Relaxed structures: Fd-3m C(100) on F-43m GaAs(100)

5 cells of C(100) on 2 of GaAs(100), with [031] along [001]; the film is strained by +0.4% and +0.4% in the plane and +0.0% along its normal. The learned potential PET-MAD placed the film on the substrate, for up to three pairs of terminations. DFT then relaxed up to 6 Å on each side of the interface, with the rest of the substrate held and the rest of the film rigid, and the same atoms of each slab alone.

The interface (As16C80Ga16H10), relaxed in r2SCAN+rVV10:
122
Lattice="3.9949 3.9949 0 -3.9949 3.9949 0 0 0 51.2" pbc="T T F"
As 0.002 5.972 6.73
Ga -1.498 5.989 8.515
Ga 1.494 5.989 8.522
As -1.999 3.994 9.841
As 1.998 3.991 9.843
Ga 0 0.022 11.275
Ga -0.001 3.974 11.274
As 0 1.998 12.69
As 0 5.992 12.69
Ga -1.998 1.998 14.102
Ga 1.998 1.998 14.102
As -1.998 3.995 15.514
As 1.997 3.995 15.514
Ga 0 0 16.927
Ga 0 3.995 16.927
As 0 1.998 18.339
As 0 5.992 18.339
Ga -1.998 1.998 19.752
Ga 1.998 1.998 19.752
As -1.998 3.995 21.164
As 1.997 3.995 21.164
Ga 0 0 22.576
Ga 0 3.995 22.576
As -0.029 1.995 23.934
As 0.001 5.996 24.035
Ga -1.934 2.01 25.434
Ga 1.909 1.979 25.364
As -1.99 4.038 26.846
As 1.949 3.955 26.77
Ga -0.049 7.632 28.194
Ga 0.041 4.325 28.318
As -0.19 1.964 28.871
C 1.135 2.296 30.224
C 0.825 4.858 30.183
C 0.068 7.289 30.234
C 2.437 5.43 30.255
C -2.449 3.79 30.402
C 0.872 3.53 31.021
C -2.356 5.144 30.971
C 0.114 5.946 31.022
C -1.672 2.72 31.1
C 3.202 4.332 31.058
C -0.407 3.158 31.913
C -1.149 5.523 31.87
C 0.361 0.761 31.982
C 2.039 3.871 31.965
C 1.202 6.308 32.051
C 0.013 1.959 32.83
C 2.427 2.703 32.829
C -0.784 4.34 32.807
C -3.196 3.535 32.873
C 1.623 5.099 32.868
C -1.184 1.53 33.739
C 1.216 2.329 33.725
C -1.985 3.94 33.729
C 0.413 4.717 33.731
C -0.392 7.121 33.742
C -1.585 2.729 34.621
C 0.812 3.528 34.621
C 3.209 4.327 34.621
C -2.384 5.126 34.621
C 0.013 5.925 34.621
C 0.412 0.731 35.51
C -0.387 3.128 35.51
C 2.01 3.927 35.51
C -1.185 5.525 35.51
C 1.211 6.324 35.51
C 0.013 1.93 36.4
C 2.41 2.729 36.4
C -3.183 3.528 36.4
C -0.786 4.327 36.4
C 1.611 5.126 36.4
C -1.185 1.53 37.289
C 1.211 2.329 37.289
C -1.984 3.927 37.289
C 0.412 4.726 37.289
C -0.387 7.123 37.289
C -1.585 2.729 38.178
C 0.812 3.528 38.178
C 3.209 4.327 38.178
C -2.384 5.126 38.178
C 0.013 5.925 38.178
C 0.412 0.731 39.068
C -0.387 3.128 39.068
C 2.01 3.927 39.068
C -1.185 5.525 39.068
C 1.211 6.324 39.068
C 0.012 1.93 39.952
C 2.409 2.728 39.952
C -3.184 3.527 39.952
C -0.787 4.326 39.952
C 1.61 5.125 39.952
C -1.186 1.53 40.84
C 1.211 2.329 40.84
C -1.985 3.927 40.84
C 0.412 4.726 40.84
C -0.387 7.123 40.84
C -1.588 2.728 41.722
C 0.809 3.527 41.722
C 3.206 4.326 41.722
C -2.387 5.125 41.722
C 0.01 5.924 41.722
C 0.407 0.731 42.621
C -0.392 3.128 42.621
C 2.005 3.927 42.621
C -1.191 5.525 42.621
C 1.206 6.324 42.621
C 0.153 1.977 43.454
C 2.55 2.776 43.454
C -3.042 3.575 43.454
C -0.646 4.374 43.454
C 1.751 5.173 43.454
H -1.287 1.494 43.707
H 1.11 2.293 43.707
H -2.086 3.891 43.707
H 0.311 4.69 43.707
H -0.488 7.087 43.707
H -0.228 1.855 44.469
H 2.169 2.654 44.469
H -3.424 3.453 44.469
H -1.027 4.252 44.469
H 1.37 5.051 44.469

The strained slab of Fd-3m C(100) alone (C80H10), relaxed in r2SCAN+rVV10:
90
Lattice="3.9949 3.9949 0 -3.9949 3.9949 0 0 0 28" pbc="T T F"
C 1 2.288 6.846
C -2.606 3.757 7.044
C 0.919 4.889 7.031
C 2.222 5.332 7.033
C 0.08 7.312 7.033
C -2.494 5.155 7.648
C -1.74 2.698 7.709
C 0.839 3.5 7.662
C 3.143 4.327 7.711
C 0.056 5.946 7.705
C -0.468 3.136 8.536
C -1.22 5.511 8.526
C 0.299 0.807 8.652
C 1.996 3.845 8.657
C 1.154 6.321 8.746
C -0.837 4.33 9.45
C -0.063 1.969 9.505
C 2.369 2.686 9.507
C -3.25 3.551 9.549
C 1.569 5.099 9.554
C -1.241 1.533 10.418
C 1.153 2.327 10.396
C -2.038 3.938 10.394
C 0.358 4.71 10.397
C -0.444 7.117 10.412
C -1.64 2.727 11.29
C 0.757 3.526 11.29
C 3.154 4.325 11.29
C -2.439 5.124 11.29
C -0.042 5.923 11.29
C 0.357 0.73 12.18
C -0.442 3.127 12.18
C 1.956 3.926 12.18
C -1.24 5.524 12.18
C 1.156 6.322 12.18
C -0.042 1.928 13.069
C 2.355 2.727 13.069
C -3.238 3.526 13.069
C -0.841 4.325 13.069
C 1.556 5.124 13.069
C -1.24 1.529 13.958
C 1.157 2.328 13.958
C -2.039 3.925 13.958
C 0.358 4.725 13.958
C -0.441 7.121 13.958
C -1.64 2.727 14.847
C 0.757 3.526 14.847
C 3.154 4.325 14.847
C -2.439 5.124 14.847
C -0.042 5.923 14.847
C 0.357 0.73 15.737
C -0.442 3.127 15.737
C 1.956 3.926 15.737
C -1.24 5.524 15.737
C 1.156 6.322 15.737
C -0.043 1.928 16.622
C 2.354 2.727 16.622
C -3.239 3.526 16.622
C -0.842 4.325 16.622
C 1.555 5.124 16.622
C -1.241 1.529 17.509
C 1.156 2.328 17.509
C -2.04 3.926 17.509
C 0.357 4.725 17.509
C -0.442 7.122 17.509
C -1.643 2.727 18.391
C 0.754 3.526 18.391
C 3.151 4.325 18.391
C -2.442 5.124 18.391
C -0.045 5.923 18.391
C 0.352 0.729 19.29
C -0.447 3.126 19.29
C 1.95 3.925 19.29
C -1.246 5.523 19.29
C 1.151 6.322 19.29
C 0.098 1.975 20.124
C 2.495 2.774 20.124
C -3.097 3.573 20.124
C -0.701 4.372 20.124
C 1.696 5.171 20.124
H -1.342 1.492 20.376
H 1.055 2.292 20.376
H -2.141 3.889 20.376
H 0.256 4.688 20.376
H -0.543 7.085 20.376
H -0.283 1.854 21.138
H 2.114 2.653 21.138
H -1.082 4.251 21.138
H 1.315 5.05 21.138
H 0.516 7.447 21.138

The interface (As16C80Ga16H10), relaxed in r2SCAN+rVV10:
122
Lattice="3.9949 3.9949 0 -3.9949 3.9949 0 0 0 50.4" pbc="T T F"
Ga -3.994 3.994 7.203
As -0.006 2.286 7.298
As -0.003 5.702 7.298
Ga 1.994 1.995 8.806
Ga 1.993 5.991 8.805
As -2 3.992 10.253
As 1.999 3.991 10.252
Ga 0 0 11.66
Ga 0 3.995 11.66
As 0 1.998 13.073
As 0 5.992 13.073
Ga -1.998 1.998 14.485
Ga 1.998 1.998 14.485
As -1.998 3.995 15.898
As 1.997 3.995 15.898
Ga 0 0 17.31
Ga 0 3.995 17.31
As 0 1.998 18.723
As 0 5.992 18.723
Ga -1.998 1.998 20.135
Ga 1.998 1.998 20.135
As -1.998 3.995 21.547
As 1.997 3.995 21.547
Ga 0.001 4.048 22.958
Ga -0.001 7.936 22.958
As -0.001 1.997 24.243
As -0.001 5.992 24.499
Ga 1.869 1.889 25.797
Ga -1.872 2.105 25.796
As -0.493 0.5 27.458
As 0.488 3.495 27.456
Ga -2 3.993 27.471
C 0 1.998 28.807
C -1.473 5.545 28.93
C 1.473 6.435 28.931
C 3.058 3.228 28.957
C 0.934 4.758 28.958
C 1.207 1.641 29.715
C -1.207 2.352 29.717
C 1.998 3.994 29.794
C -0.374 4.884 29.775
C 0.372 7.097 29.772
C -0.811 3.608 30.598
C -3.187 4.379 30.595
C 1.539 2.82 30.678
C 2.454 5.168 30.679
C -0.001 5.992 30.745
C -0.373 0.791 31.543
C 0.373 3.204 31.543
C -2 3.994 31.508
C 1.215 5.585 31.572
C -1.217 6.398 31.572
C 0 1.997 32.436
C -2.388 2.795 32.434
C 3.198 3.596 32.444
C 0.797 4.393 32.446
C -1.608 5.192 32.433
C 1.198 1.596 33.326
C -1.199 2.395 33.326
C 1.997 3.993 33.326
C -0.4 4.792 33.326
C 0.399 7.189 33.326
C 1.598 2.795 34.216
C -0.8 3.594 34.216
C -3.196 4.393 34.216
C 2.397 5.192 34.216
C 0 5.991 34.216
C -0.4 0.797 35.105
C 0.399 3.194 35.105
C -1.998 3.993 35.105
C 1.198 5.591 35.105
C -1.199 6.39 35.105
C 0 1.996 35.994
C -2.397 2.795 35.994
C 3.196 3.594 35.994
C 0.799 4.393 35.994
C -1.598 5.192 35.994
C 1.198 1.596 36.884
C -1.199 2.395 36.884
C 1.997 3.993 36.884
C -0.4 4.792 36.884
C 0.399 7.189 36.884
C 1.598 2.795 37.773
C -0.8 3.594 37.773
C -3.196 4.393 37.773
C 2.397 5.192 37.773
C 0 5.991 37.773
C -0.4 0.797 38.658
C 0.399 3.194 38.658
C -1.998 3.993 38.658
C 1.198 5.591 38.658
C -1.199 6.39 38.658
C 0 1.996 39.545
C -2.397 2.795 39.545
C 3.196 3.593 39.545
C 0.799 4.392 39.545
C -1.598 5.191 39.545
C 1.198 1.593 40.427
C -1.199 2.392 40.427
C 1.997 3.99 40.427
C -0.4 4.789 40.427
C 0.399 7.186 40.427
C 1.597 2.789 41.326
C -0.8 3.588 41.326
C -3.197 4.387 41.326
C 2.396 5.186 41.326
C -0.001 5.985 41.326
C -0.353 0.938 42.16
C 0.447 3.335 42.16
C -1.951 4.134 42.16
C 1.245 5.732 42.16
C -1.152 6.531 42.16
H -0.037 1.894 42.412
H -2.434 2.693 42.412
H 3.159 3.492 42.412
H 0.763 4.291 42.412
H -1.634 5.09 42.412
H -0.474 0.556 43.174
H 0.325 2.954 43.174
H -2.072 3.752 43.174
H 1.124 5.351 43.174
H -1.273 6.149 43.174
